Relaxed structures: R-3c GaF3(01-12) on P2/c InTaO4(010)

1 cell of GaF3(01-12) on 1 of InTaO4(010), with [2-1-10] along [100]; the film is strained by +0.9% and −1.6% in the plane and +0.1% along its normal. The learned potential PET-MAD placed the film on the substrate, for up to three pairs of terminations. DFT then relaxed up to 6 Å on each side of the interface, with the rest of the substrate held and the rest of the film rigid, and the same atoms of each slab alone.

The interface (36 F, 12 Ga, 8 In, 32 O and 8 Ta atoms), relaxed in r2SCAN+rVV10:
96
Lattice="4.8373 0 0 0.1197 5.1607 0 0 0 57.6" pbc="T T F"
O 3.59 0.309 7.111
O 1.304 2.278 7.111
In 4.924 3.875 7.648
Ta 2.445 1.293 8.23
O 3.54 2.853 8.749
O 1.474 4.894 8.749
O 3.467 0.305 9.897
O 1.427 2.276 9.896
Ta 2.508 3.87 10.343
In 0.03 1.29 11.149
O 3.744 3.086 11.524
O 1.271 4.654 11.523
O 3.685 0.511 12.878
O 1.212 2.07 12.878
In 0.09 3.87 13.219
Ta 2.449 1.29 14.078
O 3.526 2.906 14.491
O 1.491 4.835 14.491
O 3.466 0.326 15.671
O 1.431 2.255 15.671
Ta 2.508 3.87 16.083
In 0.03 1.29 16.943
O 3.745 3.091 17.284
O 1.272 4.65 17.284
O 3.685 0.511 18.659
O 1.212 2.07 18.659
In 0.09 3.87 19
Ta 2.449 1.29 19.86
O 3.526 2.906 20.272
O 1.491 4.835 20.272
O 3.466 0.326 21.452
O 1.431 2.255 21.452
Ta 2.508 3.87 21.865
In 0.03 1.29 22.724
O 3.745 3.091 23.065
O 1.272 4.65 23.065
O 3.693 0.514 24.388
O 1.211 2.077 24.458
In 4.886 3.861 24.803
Ta 2.446 1.243 25.601
O 1.577 4.754 25.954
O 3.622 2.786 26.172
O 3.524 0.188 27.073
O 1.527 2.199 27.302
Ta 2.517 3.874 27.726
In 4.737 1.323 28.282
O 1.107 4.693 28.491
O 3.716 3.035 29.123
F 3.041 0.44 29.584
F 0.579 1.479 30.448
F 1.165 3.984 30.83
Ga 4.344 3.066 30.985
Ga 2.032 0.409 31.163
F 2.879 2.031 31.586
F 3.617 4.58 31.772
F 0.163 2.718 32.788
F 1.258 0.314 32.857
F 2.844 3.595 34.111
F 3.458 1.016 34.151
Ga 1.898 0.039 34.615
Ga 4.379 2.616 34.573
F 1.06 1.64 35.092
F 0.46 4.211 35.056
F 3.708 2.46 36.354
F 2.673 5.008 36.352
F 0.374 0.675 37.614
F 1.085 3.257 37.649
Ga 4.366 2.264 38.12
Ga 2.008 4.845 38.122
F 2.811 1.271 38.593
F 3.53 3.861 38.628
F 0.186 2.068 39.888
F 1.341 4.681 39.89
F 2.845 2.896 41.15
F 3.436 0.317 41.185
Ga 4.358 1.905 41.658
Ga 1.999 4.485 41.657
F 0.443 3.492 42.129
F 1.044 0.921 42.164
F 3.691 1.741 43.426
F 2.656 4.289 43.424
F 1.069 2.538 44.721
F 0.477 5.117 44.686
Ga 2 4.131 45.149
Ga 4.359 1.544 45.229
F 2.799 0.551 45.661
F 3.497 3.141 45.692
F 1.257 3.998 46.872
F 0.114 1.355 47.035
F 2.892 2.279 48.227
F 3.554 4.746 48.325
Ga 1.965 3.825 48.559
Ga 4.365 1.225 48.899
F 1.086 0.171 49.272
F 0.601 2.805 49.267
F 3.668 1.157 50.499

The strained slab of R-3c GaF3(01-12) alone (36 F and 12 Ga atoms), relaxed in r2SCAN+rVV10:
48
Lattice="4.8373 0 0 0.1197 5.1607 0 0 0 34.56" pbc="T T F"
F 2.579 0.415 6.682
F 0.328 1.405 7.915
F 0.935 3.936 7.912
Ga 1.887 0.356 8.282
Ga 4.403 2.919 8.61
F 2.812 1.998 8.839
F 3.48 4.468 8.948
F 1.296 0.223 10.141
F 0.27 2.743 10.296
F 3.458 1.02 11.517
F 2.872 3.59 11.481
Ga 1.892 0.029 11.941
Ga 4.374 2.603 12.019
F 0.464 4.196 12.448
F 1.064 1.625 12.483
F 3.712 2.445 13.746
F 2.677 4.993 13.743
F 0.379 0.66 15.005
F 1.09 3.242 15.041
Ga 4.37 2.248 15.512
Ga 2.012 4.83 15.513
F 2.815 1.256 15.984
F 3.534 3.846 16.019
F 0.19 2.053 17.279
F 1.345 4.666 17.282
F 2.849 2.881 18.541
F 3.44 0.302 18.577
Ga 4.363 1.89 19.049
Ga 2.003 4.47 19.048
F 0.448 3.477 19.52
F 1.048 0.906 19.555
F 3.696 1.726 20.818
F 2.66 4.274 20.815
F 1.073 2.523 22.113
F 0.481 5.102 22.077
Ga 2.004 4.116 22.541
Ga 4.363 1.529 22.62
F 2.803 0.536 23.052
F 3.502 3.126 23.084
F 1.262 3.983 24.264
F 0.119 1.34 24.426
F 2.896 2.264 25.618
F 3.558 4.731 25.716
Ga 1.97 3.81 25.95
Ga 4.369 1.21 26.29
F 1.091 0.156 26.663
F 0.605 2.79 26.659
F 3.672 1.142 27.89
